Relaxed structures from a DFT study of these cases:
- the reaction O-H* + MoO2Cl2 → O-MoO2Cl* + HCl at a full inhibitor layer of acetic acid (bound by AcOH + OH* → C2H3O2* + H2O; 4.1 per nm²), less one molecule per cell, on amorphous TiO2 with 4.1 OH per nm²
- the reaction [C2H3O2]* + MoO2Cl2 → Cl* + [C2H3O2]MoO2Cl* at a full inhibitor layer of acetic acid (bound by AcOH + OH* → C2H3O2* + H2O; 4.1 per nm²), less one molecule per cell, on amorphous TiO2 with 4.1 OH per nm²
- the reaction [C2H3O2]* + MoO2Cl2 → Cl* + [C2H3O2]MoO2Cl* at a full inhibitor layer of acetic acid (bound by AcOH + OH* → C2H3O2* + H2O; 4.1 per nm²) on amorphous TiO2 with 4.1 OH per nm²
- MoO2Cl2 adsorbed on a full inhibitor layer of acetic acid (bound by AcOH + OH* → C2H3O2* + H2O; 4.1 per nm²) on amorphous TiO2 with 4.1 OH per nm²
- MoO2Cl2 adsorbed on a full inhibitor layer of acetic acid (bound by AcOH + OH* → C2H3O2* + H2O; 4.1 per nm²), less one molecule per cell, on amorphous TiO2 with 4.1 OH per nm²

They can include metastable forms and reference structures, such as a clean host or a free molecule. Learned potentials proposed many of the starting structures, and made any amorphous part.

A slab (C12Cl2H18MoO83Ti36), relaxed in r2SCAN+rVV10 with the first 47 atoms held:
152
Lattice="13 0 0 -6.5 11.2583 0 0 0 27.5" pbc="T T F"
O 7.145 3.862 6
O -3.152 5.491 6.403
O 4.19 3.112 6.476
O 3.922 0.177 6.751
Ti 8.773 4.061 6.781
O -2.293 8.465 6.923
O 9.6 2.466 7.042
Ti 5.65 3.967 7.069
Ti -2.344 6.75 7.476
Ti 3.905 1.723 7.724
O 5.365 5.664 7.66
Ti -2.189 10.043 7.885
O -0.652 6.258 7.987
Ti 9.406 1.253 8.396
O 8.118 4.448 8.43
O 4.618 8.38 8.356
O 4.009 11.092 8.418
O 5.609 2.754 8.466
O 7.615 0.843 8.588
O 2.293 1.978 8.579
O -0.467 9.516 8.633
O -3.709 9.711 8.83
Ti 5.281 6.845 9.042
O 4.681 0.531 9.054
O -3.212 6.684 9.059
O 7.301 7.459 9.077
O 1.489 4.777 9.332
O 6.505 10.214 9.357
Ti 4.756 9.804 9.48
Ti 6.247 1.338 9.596
Ti 8.244 5.801 9.605
Ti 0.101 5.889 9.558
Ti -5.105 9.102 9.731
O 9.809 2.031 9.945
O 3.756 6.204 9.909
Ti 1.299 1.832 10.098
Ti 0.307 9.35 10.187
O 2.165 9.78 10.227
O -0.526 1.768 10.281
O 6.402 5.481 10.282
O 0.693 7.411 10.531
Ti 2.87 4.807 10.566
O -1.097 5.112 10.661
O 4.293 3.589 10.766
O 5.373 8.192 10.752
O -0.17 11.157 10.923
O 1.778 0.325 10.963
O 8.964 4.946 11.102
Ti 10.962 1.39 11.18
O 6.757 2.577 11.173
O -1.387 8.926 11.217
O 4.358 10.712 11.238
O 1.824 3.095 11.307
O -4.332 8.683 11.412
Ti 5.771 4.28 11.463
Ti -2.419 4.805 11.852
Ti 2.657 10.123 11.929
O 1.931 5.52 12.108
O 8.827 0.708 12.244
O 10.855 2.898 12.243
O 3.136 8.138 12.152
O 4.635 5.768 12.31
Ti 1.566 7.341 12.316
Ti -2.77 8.457 12.298
O 0.908 9.338 12.338
Ti 5.125 7.692 12.416
O -2.445 6.631 12.532
Ti -0.723 10.411 12.591
Ti 2.31 0.203 12.725
Ti 7.472 1.777 12.744
O -2.59 10.563 12.735
O 6.814 7.212 12.923
Ti 1.779 3.517 13.167
O 5.976 4.018 13.389
O 6.279 0.658 13.486
O 5.539 9.286 13.489
O 11.419 0.88 13.591
O 2.267 1.791 13.578
O 0.118 3.709 13.674
O -5.157 10.366 13.692
O -2.363 4.598 13.798
Ti 7.519 8.542 13.937
O -1.082 8.915 13.865
Ti -1.46 2.768 14.106
Ti 4.514 5.223 14.088
O -3.671 8.056 14.071
O 3.021 9.87 14.115
O 8.121 2.652 14.233
O 1.313 7.508 14.204
O 3.031 4.309 14.315
O 8.24 5.511 14.416
Ti -3.091 6.183 14.394
O 4.16 7.092 14.485
Ti 4.79 10.593 14.542
Ti 7.113 4.229 15.006
Ti -0.261 8.057 15.132
O -1.216 6.481 15.183
Ti 2.887 8.474 15.323
H 4.003 1.016 15.485
O -0.032 2.018 15.511
O 10.478 2.762 15.55
O 5.728 5.45 15.575
O 7.052 8.052 15.639
O 5.736 2.766 15.669
O 6.207 11.069 15.789
H -1.422 10.9 15.873
C 0.313 0.924 15.989
C 5.974 1.58 15.995
O 4.521 8.956 15.986
O 0.903 9.414 15.992
O 10.066 0.246 16.132
C 4.806 0.661 16.126
Ti 8.826 2.25 16.078
Ti 5.504 7.323 16.07
O 7.148 1.126 16.234
O -3.155 5.806 16.49
O 2.653 6.749 16.519
O 8.041 3.738 16.563
H -4.458 11.191 16.728
H 2.132 1.726 16.763
C 1.495 0.858 16.903
O 0.5 6.753 16.951
Cl -1.844 8.583 16.986
O -0.928 4.379 17.15
Mo -1.527 5.942 17.098
C 1.673 6.218 17.08
H 4.453 0.675 17.161
H 1.665 4.133 17.216
C 1.348 9.569 17.214
C 10.169 0.5 17.378
O 2.499 9.157 17.399
O 9.436 1.432 17.838
H 1.137 0.839 17.936
C 1.869 4.981 17.878
O 5.553 7.02 17.872
H 5.058 10.193 17.864
H -0.334 10.672 17.948
H 2.9 4.934 18.226
H 7.826 5.547 18.214
C 0.563 10.191 18.306
C 4.596 11.064 18.311
H 11.853 0.531 18.619
H 1.163 4.928 18.704
C 5.83 6.015 18.733
H 1.204 10.905 18.823
H 0.292 9.399 19.009
O 4.968 5.284 19.149
C 7.284 5.929 19.083
H 4.038 10.789 19.206
H 7.684 6.918 19.305
Cl -1.671 6.323 19.35
H 7.431 5.251 19.92

A slab (C10Cl2H16MoO82Ti36), relaxed in r2SCAN+rVV10 with the first 47 atoms held:
147
Lattice="13 0 0 -6.5 11.2583 0 0 0 30" pbc="T T F"
O 7.145 3.862 6
O -3.152 5.491 6.403
O 4.19 3.112 6.476
O 3.922 0.177 6.751
Ti 8.773 4.061 6.781
O -2.293 8.465 6.923
O 9.6 2.466 7.042
Ti 5.65 3.967 7.07
Ti -2.344 6.75 7.475
Ti 3.905 1.723 7.724
O 5.365 5.664 7.66
Ti -2.189 10.043 7.885
O -0.652 6.258 7.987
Ti 9.406 1.253 8.396
O 8.118 4.448 8.43
O 4.618 8.38 8.356
O 4.009 11.092 8.418
O 5.609 2.754 8.466
O 7.615 0.843 8.588
O 2.293 1.978 8.579
O -0.467 9.516 8.633
O -3.709 9.711 8.83
Ti 5.281 6.845 9.042
O 4.681 0.531 9.054
O -3.212 6.684 9.059
O 7.301 7.459 9.077
O 1.489 4.777 9.332
O 6.505 10.214 9.357
Ti 4.756 9.804 9.48
Ti 6.247 1.338 9.596
Ti 8.244 5.801 9.605
Ti 0.101 5.889 9.558
Ti -5.105 9.102 9.731
O 9.809 2.031 9.945
O 3.756 6.204 9.909
Ti 1.299 1.832 10.098
Ti 0.307 9.35 10.187
O 2.165 9.78 10.227
O -0.526 1.768 10.281
O 6.402 5.481 10.282
O 0.693 7.411 10.531
Ti 2.87 4.807 10.566
O -1.097 5.112 10.661
O 4.293 3.589 10.766
O 5.373 8.192 10.752
O -0.17 11.157 10.923
O 1.778 0.325 10.963
O 8.961 4.959 11.109
Ti 10.961 1.411 11.187
O 6.764 2.593 11.184
O 4.363 10.733 11.236
O 1.837 3.093 11.306
O -1.353 8.912 11.336
Ti 5.777 4.276 11.449
O -4.362 8.69 11.399
Ti -2.42 4.843 11.865
Ti 2.657 10.166 11.918
O 1.969 5.511 12.104
O 8.831 0.751 12.222
O 10.857 2.937 12.244
O 3.165 8.152 12.162
O 4.696 5.765 12.299
Ti 1.594 7.349 12.28
Ti -2.84 8.487 12.3
O 0.94 9.31 12.33
Ti 5.16 7.705 12.425
O -2.476 6.664 12.539
Ti 2.337 0.197 12.733
Ti -0.686 10.333 12.721
Ti 7.463 1.787 12.755
O -2.592 10.493 12.805
O 6.847 7.255 12.957
Ti 1.829 3.519 13.156
O 5.999 4.005 13.418
O 6.27 0.696 13.482
O 5.551 9.329 13.5
O 11.427 0.943 13.595
O 2.326 1.801 13.569
O 0.157 3.72 13.63
O -5.16 10.405 13.715
O -2.315 4.643 13.819
Ti 7.472 8.582 14.023
O 3.037 9.979 14.012
Ti -1.423 2.846 14.079
Ti 4.547 5.253 14.081
O -3.689 8.115 14.081
O 1.366 7.444 14.167
O -0.791 9.158 14.195
O 8.151 2.636 14.29
O 3.07 4.337 14.317
O 8.251 5.457 14.419
Ti -3.039 6.264 14.418
O 4.221 7.133 14.37
Ti 4.788 10.645 14.531
Ti 7.095 4.264 14.978
Ti 2.918 8.44 15.048
O -1.43 6.711 15.229
Ti -0.159 7.874 15.3
O -0.006 2.082 15.504
O 10.546 2.829 15.596
O 5.72 5.48 15.601
O 6.93 8.077 15.683
H 4.021 1.108 15.835
O 5.845 2.774 15.81
O 6.174 11.142 15.814
H -1.391 10.95 15.853
C 0.29 0.993 16.022
Ti 8.934 2.253 16.03
O 4.392 9.022 15.977
O 10.01 0.321 16.122
C 6.068 1.579 16.127
Ti 5.374 7.359 16.195
C 4.899 0.663 16.297
O 7.241 1.114 16.33
O 1.511 9.23 16.278
O 9.439 6.145 16.489
O 2.995 6.927 16.519
O 8.207 3.847 16.636
O 0.819 6.533 16.69
H 1.979 0.007 16.863
H 2.05 1.802 16.923
C 2.004 6.221 16.926
C 1.413 0.926 17.009
H 2.757 4.265 16.982
O -0.506 8.898 17.032
C 0.647 9.354 17.225
H 4.714 0.51 17.364
C 10.093 0.482 17.395
C 2.327 4.979 17.69
O 9.478 1.477 17.874
Mo 9.033 5.231 17.906
H 0.985 0.896 18.015
O 5.532 7.151 17.958
H 5.388 10.766 17.961
H 1.432 4.557 18.138
H 3.968 9.81 18.185
C 4.351 10.825 18.287
H 1.3 11.022 18.349
O 10.354 4.315 18.352
H 3.091 5.189 18.44
H 5.916 6.439 18.497
C 1.001 9.987 18.517
H 1.844 9.453 18.958
Cl 7.059 4.622 19.106
H 0.148 9.949 19.188
Cl -3.831 7.015 19.348
H 4.278 11.174 19.313

A slab (C10Cl2H16MoO82Ti36), relaxed in r2SCAN+rVV10 with the first 47 atoms held:
147
Lattice="13 0 0 -6.5 11.2583 0 0 0 30" pbc="T T F"
O 7.145 3.862 6
O -3.152 5.491 6.403
O 4.19 3.112 6.476
O 3.922 0.177 6.751
Ti 8.773 4.061 6.781
O -2.293 8.465 6.923
O 9.6 2.466 7.042
Ti 5.65 3.967 7.07
Ti -2.344 6.75 7.475
Ti 3.905 1.723 7.724
O 5.365 5.664 7.66
Ti -2.189 10.043 7.885
O -0.652 6.258 7.987
Ti 9.406 1.253 8.396
O 8.118 4.448 8.43
O 4.618 8.38 8.356
O 4.009 11.092 8.418
O 5.609 2.754 8.466
O 7.615 0.843 8.588
O 2.293 1.978 8.579
O -0.467 9.516 8.633
O -3.709 9.711 8.83
Ti 5.281 6.845 9.042
O 4.681 0.531 9.054
O -3.212 6.684 9.059
O 7.301 7.459 9.077
O 1.489 4.777 9.332
O 6.505 10.214 9.357
Ti 4.756 9.804 9.48
Ti 6.247 1.338 9.596
Ti 8.244 5.801 9.605
Ti 0.101 5.889 9.558
Ti -5.105 9.102 9.731
O 9.809 2.031 9.945
O 3.756 6.204 9.909
Ti 1.299 1.832 10.098
Ti 0.307 9.35 10.187
O 2.165 9.78 10.227
O -0.526 1.768 10.281
O 6.402 5.481 10.282
O 0.693 7.411 10.531
Ti 2.87 4.807 10.566
O -1.097 5.112 10.661
O 4.293 3.589 10.766
O 5.373 8.192 10.752
O -0.17 11.157 10.923
O 1.778 0.325 10.963
O 8.96 4.966 11.112
Ti 10.96 1.417 11.191
O 6.764 2.587 11.189
O 4.36 10.737 11.236
O 1.838 3.095 11.303
O -1.351 8.913 11.336
Ti 5.782 4.269 11.446
O -4.358 8.696 11.397
Ti -2.419 4.853 11.868
Ti 2.655 10.179 11.918
O 1.976 5.512 12.104
O 8.824 0.761 12.22
O 10.855 2.946 12.244
O 3.168 8.159 12.201
O 4.712 5.753 12.301
Ti 1.592 7.347 12.277
Ti -2.838 8.495 12.302
O 0.94 9.313 12.331
Ti 5.17 7.699 12.425
O -2.472 6.675 12.543
Ti 2.338 0.197 12.729
Ti -0.681 10.338 12.723
Ti 7.459 1.794 12.773
O -2.588 10.5 12.804
O 6.858 7.258 12.955
Ti 1.835 3.521 13.153
O 6.005 3.976 13.427
O 6.278 0.691 13.501
O 5.551 9.326 13.498
O 11.429 0.948 13.589
O 2.327 1.802 13.562
O 0.165 3.731 13.626
O -5.158 10.407 13.713
O -2.296 4.661 13.819
Ti 7.469 8.585 14.029
O 3.039 10.011 14.006
Ti -1.411 2.854 14.075
Ti 4.564 5.23 14.079
O -3.693 8.121 14.083
O 1.346 7.426 14.152
O -0.801 9.158 14.194
O 8.172 2.631 14.304
O 3.078 4.329 14.316
O 8.258 5.448 14.413
Ti -3.032 6.276 14.425
O 4.243 7.115 14.356
Ti 4.787 10.65 14.525
Ti 7.112 4.256 14.982
Ti 2.936 8.423 14.98
O -1.447 6.736 15.264
Ti -0.16 7.894 15.308
O 0 2.061 15.476
O 10.579 2.867 15.598
O 5.726 5.467 15.601
O 6.915 8.072 15.683
O 6.186 11.123 15.798
O 5.879 2.76 15.876
H 4.614 0.214 15.962
C 0.332 0.963 15.953
Ti 8.974 2.279 16.043
O 4.377 9.013 15.96
O 10.055 0.352 16.157
H 2.375 1.322 16.169
Ti 5.359 7.348 16.192
O 1.512 9.214 16.167
C 6.137 1.624 16.339
O 7.316 1.141 16.427
O 9.398 6.191 16.488
O 3 6.917 16.479
O 8.227 3.864 16.64
O 0.825 6.531 16.677
C 5.004 0.776 16.816
C 1.576 0.902 16.778
H 2.594 4.207 16.917
C 2.011 6.217 16.9
O -0.434 8.919 17.08
H -4.687 11.142 17.076
H 4.216 1.416 17.204
C 0.749 9.319 17.199
C 10.203 0.575 17.416
H 5.323 0.062 17.569
H 1.461 1.542 17.656
C 2.333 4.969 17.658
O 9.57 1.561 17.889
Mo 9.014 5.274 17.91
H 4.751 10.03 17.92
O 5.514 7.144 17.956
H 1.469 4.633 18.225
H 3.202 5.123 18.296
C 4.579 11.029 18.307
H 12.042 0.282 18.378
O 10.358 4.395 18.359
H 1.36 10.96 18.354
H 5.9 6.443 18.507
C 1.271 9.876 18.467
H 2.264 9.468 18.657
Cl 7.047 4.619 19.101
Cl -3.902 7.065 19.346
H 0.593 9.648 19.285
H 4.147 11.018 19.306

A slab (C10Cl2H16MoO82Ti36), relaxed in r2SCAN+rVV10 with the first 47 atoms held:
147
Lattice="13 0 0 -6.5 11.2583 0 0 0 30" pbc="T T F"
O 7.145 3.862 6
O -3.152 5.491 6.403
O 4.19 3.112 6.476
O 3.922 0.177 6.751
Ti 8.773 4.061 6.781
O -2.293 8.465 6.923
O 9.6 2.466 7.042
Ti 5.65 3.967 7.07
Ti -2.344 6.75 7.475
Ti 3.905 1.723 7.724
O 5.365 5.664 7.66
Ti -2.189 10.043 7.885
O -0.652 6.258 7.987
Ti 9.406 1.253 8.396
O 8.118 4.448 8.43
O 4.618 8.38 8.356
O 4.009 11.092 8.418
O 5.609 2.754 8.466
O 7.615 0.843 8.588
O 2.293 1.978 8.579
O -0.467 9.516 8.633
O -3.709 9.711 8.83
Ti 5.281 6.845 9.042
O 4.681 0.531 9.054
O -3.212 6.684 9.059
O 7.301 7.459 9.077
O 1.489 4.777 9.332
O 6.505 10.214 9.357
Ti 4.756 9.804 9.48
Ti 6.247 1.338 9.596
Ti 8.244 5.801 9.605
Ti 0.101 5.889 9.558
Ti -5.105 9.102 9.731
O 9.809 2.031 9.945
O 3.756 6.204 9.909
Ti 1.299 1.832 10.098
Ti 0.307 9.35 10.187
O 2.165 9.78 10.227
O -0.526 1.768 10.281
O 6.402 5.481 10.282
O 0.693 7.411 10.531
Ti 2.87 4.807 10.566
O -1.097 5.112 10.661
O 4.293 3.589 10.766
O 5.373 8.192 10.752
O -0.17 11.157 10.923
O 1.778 0.325 10.963
O 8.962 4.963 11.111
Ti 10.961 1.413 11.188
O 6.763 2.593 11.185
O 4.363 10.733 11.237
O 1.839 3.093 11.305
O -1.353 8.912 11.332
Ti 5.777 4.275 11.449
O -4.359 8.69 11.399
Ti -2.419 4.846 11.867
Ti 2.658 10.169 11.918
O 1.969 5.511 12.104
O 8.829 0.754 12.222
O 10.856 2.94 12.242
O 3.165 8.154 12.168
O 4.697 5.764 12.298
Ti 1.594 7.347 12.279
Ti -2.837 8.49 12.303
O 0.939 9.312 12.33
Ti 5.162 7.703 12.424
O -2.47 6.667 12.544
Ti 2.336 0.196 12.733
Ti -0.685 10.333 12.715
Ti 7.463 1.79 12.758
O -2.59 10.496 12.804
O 6.847 7.256 12.957
Ti 1.83 3.519 13.156
O 6.001 4.005 13.419
O 6.273 0.691 13.483
O 5.552 9.33 13.501
O 11.43 0.943 13.591
O 2.327 1.8 13.567
O 0.157 3.723 13.627
O -5.158 10.405 13.719
O -2.317 4.643 13.822
Ti 7.472 8.583 14.025
O 3.036 9.986 14.01
Ti -1.422 2.845 14.078
Ti 4.551 5.248 14.079
O -3.69 8.117 14.081
O 1.359 7.436 14.16
O -0.804 9.138 14.182
O 8.15 2.639 14.291
O 3.071 4.334 14.316
O 8.252 5.46 14.418
Ti -3.037 6.267 14.419
O 4.223 7.128 14.367
Ti 4.786 10.646 14.528
Ti 7.101 4.267 14.982
Ti 2.919 8.433 15.032
O -1.44 6.702 15.25
Ti -0.166 7.869 15.296
O -0.001 2.081 15.496
O 10.548 2.82 15.592
O 5.721 5.481 15.602
O 6.927 8.081 15.685
H 4.032 1.095 15.794
O 5.846 2.777 15.813
O 6.168 11.145 15.814
H -1.379 10.942 15.87
C 0.292 0.992 16.016
Ti 8.933 2.254 16.033
O 4.385 9.02 15.971
O 10.005 0.318 16.126
C 6.069 1.581 16.123
Ti 5.371 7.36 16.193
C 4.9 0.664 16.287
O 7.242 1.116 16.331
O 1.503 9.225 16.253
O 9.408 6.174 16.5
O 2.993 6.931 16.512
O 8.215 3.849 16.634
O 0.819 6.524 16.684
H 2.073 1.787 16.883
C 2.006 6.221 16.922
H -4.526 11.251 16.858
C 1.424 0.923 16.992
H 2.766 4.266 16.985
O -0.506 8.895 17.028
C 0.652 9.345 17.212
H 4.687 0.536 17.352
C 10.091 0.483 17.398
C 2.339 4.984 17.692
O 9.473 1.479 17.875
Mo 9.056 5.231 17.91
H 1.007 0.921 18.003
O 5.52 7.157 17.959
H 5.41 10.853 18.012
H 1.449 4.561 18.149
H 4.044 9.805 18.143
O 10.389 4.305 18.295
C 4.357 10.837 18.292
H 1.249 11.026 18.335
H 3.107 5.201 18.435
H 5.928 6.457 18.495
C 1.025 9.971 18.501
H 1.92 9.489 18.895
Cl 7.078 4.633 19.106
H 0.205 9.874 19.207
H 4.228 11.15 19.324
Cl -3.753 6.97 19.399

A slab (C10H16O80Ti36), relaxed in r2SCAN+rVV10 with the first 47 atoms held:
142
Lattice="13 0 0 -6.5 11.2583 0 0 0 27.5" pbc="T T F"
O 7.145 3.862 6
O -3.152 5.491 6.403
O 4.19 3.112 6.476
O 3.922 0.177 6.751
Ti 8.773 4.061 6.781
O -2.293 8.465 6.923
O 9.6 2.466 7.042
Ti 5.65 3.967 7.069
Ti -2.344 6.75 7.476
Ti 3.905 1.723 7.724
O 5.365 5.664 7.66
Ti -2.189 10.043 7.885
O -0.652 6.258 7.987
Ti 9.406 1.253 8.396
O 8.118 4.448 8.43
O 4.618 8.38 8.356
O 4.009 11.092 8.418
O 5.609 2.754 8.466
O 7.615 0.843 8.588
O 2.293 1.978 8.579
O -0.467 9.516 8.633
O -3.709 9.711 8.83
Ti 5.281 6.845 9.042
O 4.681 0.531 9.054
O -3.212 6.684 9.059
O 7.301 7.459 9.077
O 1.489 4.777 9.332
O 6.505 10.214 9.357
Ti 4.756 9.804 9.48
Ti 6.247 1.338 9.596
Ti 8.244 5.801 9.605
Ti 0.101 5.889 9.558
Ti -5.105 9.102 9.731
O 9.809 2.031 9.945
O 3.756 6.204 9.909
Ti 1.299 1.832 10.098
Ti 0.307 9.35 10.187
O 2.165 9.78 10.227
O -0.526 1.768 10.281
O 6.402 5.481 10.282
O 0.693 7.411 10.531
Ti 2.87 4.807 10.566
O -1.097 5.112 10.661
O 4.293 3.589 10.766
O 5.373 8.192 10.752
O -0.17 11.157 10.923
O 1.778 0.325 10.963
O 8.953 4.969 11.124
Ti 10.96 1.419 11.193
O 6.765 2.584 11.181
O 4.352 10.737 11.241
O 1.827 3.091 11.311
O -1.358 8.939 11.302
O -4.364 8.71 11.396
Ti 5.79 4.272 11.451
Ti -2.414 4.83 11.856
Ti 2.643 10.211 11.929
O 1.959 5.51 12.097
O 8.822 0.79 12.215
O 10.853 2.937 12.254
O 4.694 5.748 12.29
Ti 1.566 7.33 12.277
O 3.152 8.157 12.301
Ti -2.834 8.532 12.291
O 0.928 9.328 12.337
Ti 5.162 7.679 12.422
O -2.459 6.699 12.494
Ti 2.318 0.197 12.731
Ti -0.678 10.37 12.68
Ti 7.477 1.855 12.79
O -2.584 10.536 12.788
O 6.85 7.229 12.979
Ti 1.826 3.51 13.166
O 6.11 4.045 13.405
O 6.305 0.702 13.479
O 5.535 9.298 13.509
O 11.431 0.94 13.605
O 2.3 1.785 13.582
O 0.173 3.717 13.692
O -5.181 10.394 13.702
O -2.273 4.685 13.789
O -3.709 8.166 14.041
Ti 7.448 8.58 14.033
O 3.017 10.039 13.987
Ti -1.432 2.84 14.119
Ti 4.627 5.166 14.066
O 1.248 7.369 14.12
O -0.893 9.06 14.116
O 8.187 2.718 14.295
O 3.121 4.285 14.284
Ti -3.004 6.318 14.329
O 4.245 7.059 14.363
Ti 4.763 10.646 14.534
O 8.376 5.617 14.795
Ti 2.915 8.378 14.866
Ti 7.2 4.296 15.131
Ti -0.27 7.866 15.284
O -0.003 2.031 15.529
O -1.698 6.803 15.484
O 10.557 2.864 15.605
O 5.728 5.463 15.614
H 4.049 1.049 15.664
O 5.82 2.764 15.725
O 6.88 8.086 15.717
H -1.353 10.911 15.844
O 6.18 11.085 15.807
O 4.3 8.981 15.914
C 0.32 0.927 15.994
O 1.401 9.182 16.027
O 10.066 0.295 16.138
C 6.062 1.577 16.051
Ti 8.911 2.285 16.101
C 4.901 0.647 16.207
Ti 5.328 7.346 16.154
O 7.237 1.118 16.277
O 2.898 6.932 16.432
O 0.726 6.498 16.609
H -4.403 11.195 16.602
O 8.099 3.731 16.671
H 2.133 1.719 16.798
H 2.617 4.235 16.838
C 1.922 6.209 16.831
C 1.525 0.823 16.877
O -0.499 8.93 17.029
C 0.699 9.311 17.095
H 4.648 0.566 17.268
C 10.184 0.495 17.393
C 2.27 4.961 17.578
H 1.202 0.695 17.913
O 9.529 1.463 17.885
H 4.66 9.919 17.919
O 5.351 7.155 17.964
H 1.4 4.563 18.092
H 12.028 0.131 18.334
H 3.096 5.153 18.262
C 1.278 9.849 18.344
H 1.343 10.935 18.25
C 4.539 10.931 18.293
H 6.192 7.037 18.42
H 2.284 9.45 18.476
H 0.643 9.596 19.189
H 4.121 10.955 19.297

A slab (C10H16O80Ti36), relaxed in r2SCAN+rVV10 with the first 47 atoms held:
142
Lattice="13 0 0 -6.5 11.2583 0 0 0 27.5" pbc="T T F"
O 7.145 3.862 6
O -3.152 5.491 6.403
O 4.19 3.112 6.476
O 3.922 0.177 6.751
Ti 8.773 4.061 6.781
O -2.293 8.465 6.923
O 9.6 2.466 7.042
Ti 5.65 3.967 7.069
Ti -2.344 6.75 7.476
Ti 3.905 1.723 7.724
O 5.365 5.664 7.66
Ti -2.189 10.043 7.885
O -0.652 6.258 7.987
Ti 9.406 1.253 8.396
O 8.118 4.448 8.43
O 4.618 8.38 8.356
O 4.009 11.092 8.418
O 5.609 2.754 8.466
O 7.615 0.843 8.588
O 2.293 1.978 8.579
O -0.467 9.516 8.633
O -3.709 9.711 8.83
Ti 5.281 6.845 9.042
O 4.681 0.531 9.054
O -3.212 6.684 9.059
O 7.301 7.459 9.077
O 1.489 4.777 9.332
O 6.505 10.214 9.357
Ti 4.756 9.804 9.48
Ti 6.247 1.338 9.596
Ti 8.244 5.801 9.605
Ti 0.101 5.889 9.558
Ti -5.105 9.102 9.731
O 9.809 2.031 9.945
O 3.756 6.204 9.909
Ti 1.299 1.832 10.098
Ti 0.307 9.35 10.187
O 2.165 9.78 10.227
O -0.526 1.768 10.281
O 6.402 5.481 10.282
O 0.693 7.411 10.531
Ti 2.87 4.807 10.566
O -1.097 5.112 10.661
O 4.293 3.589 10.766
O 5.373 8.192 10.752
O -0.17 11.157 10.923
O 1.778 0.325 10.963
O 8.952 4.97 11.125
Ti 10.961 1.422 11.193
O 6.765 2.584 11.181
O 4.35 10.74 11.24
O 1.827 3.091 11.311
O -1.356 8.939 11.301
Ti 5.79 4.271 11.45
O -4.364 8.711 11.395
Ti -2.415 4.833 11.857
Ti 2.642 10.221 11.93
O 1.96 5.51 12.095
O 8.821 0.797 12.213
O 10.853 2.94 12.255
O 4.695 5.745 12.293
Ti 1.565 7.329 12.276
O 3.156 8.159 12.346
Ti -2.834 8.533 12.291
O 0.93 9.329 12.336
Ti 5.169 7.676 12.423
O -2.46 6.701 12.495
Ti 2.321 0.202 12.73
Ti -0.679 10.369 12.678
Ti 7.473 1.859 12.793
O -2.583 10.537 12.786
O 6.855 7.231 12.976
Ti 1.826 3.512 13.167
O 6.109 4.034 13.408
O 6.305 0.703 13.479
O 5.532 9.3 13.503
O 11.437 0.944 13.603
O 2.304 1.79 13.583
O 0.174 3.719 13.697
O -5.183 10.403 13.699
O -2.275 4.687 13.79
O -3.708 8.169 14.039
Ti 7.448 8.587 14.03
O 3.018 10.059 13.984
Ti -1.433 2.844 14.118
Ti 4.633 5.154 14.066
O 1.237 7.359 14.108
O -0.894 9.062 14.113
O 8.187 2.713 14.302
O 3.118 4.291 14.287
Ti -3.012 6.321 14.331
O 4.272 7.053 14.374
Ti 4.769 10.651 14.531
O 8.369 5.613 14.793
Ti 2.928 8.384 14.835
Ti 7.204 4.288 15.143
Ti -0.272 7.862 15.276
O 0.003 2.036 15.542
O -1.71 6.812 15.485
O 10.558 2.863 15.605
O 5.721 5.445 15.624
H 4.057 1.028 15.664
O 5.82 2.752 15.738
O 6.875 8.109 15.706
H -1.339 10.895 15.841
O 6.183 11.089 15.803
O 4.284 8.978 15.906
C 0.327 0.927 15.996
O 1.407 9.163 15.996
O 10.073 0.296 16.14
C 6.065 1.564 16.058
Ti 8.914 2.279 16.106
Ti 5.333 7.334 16.138
C 4.909 0.629 16.207
O 7.242 1.108 16.282
O 2.893 6.886 16.418
O 0.716 6.464 16.56
H -4.413 11.168 16.611
O 8.101 3.723 16.677
H 2.16 1.695 16.778
C 1.909 6.147 16.758
C 1.535 0.812 16.873
O -0.47 8.918 17.036
C 0.731 9.289 17.081
H 1.425 4.134 17.238
H 3.184 4.471 17.171
H 4.653 0.539 17.267
C 10.203 0.504 17.393
C 2.208 4.856 17.462
H 1.215 0.704 17.913
O 9.535 1.461 17.89
O 5.388 7.16 17.939
H 4.831 9.996 17.874
H 1.369 10.906 18.246
C 1.343 9.816 18.318
C 4.596 10.972 18.285
H 12.024 0.275 18.406
H 4.791 6.606 18.449
H 2.366 9.449 18.398
H 2.203 5.038 18.541
H 0.75 9.526 19.181
H 4.136 10.905 19.27
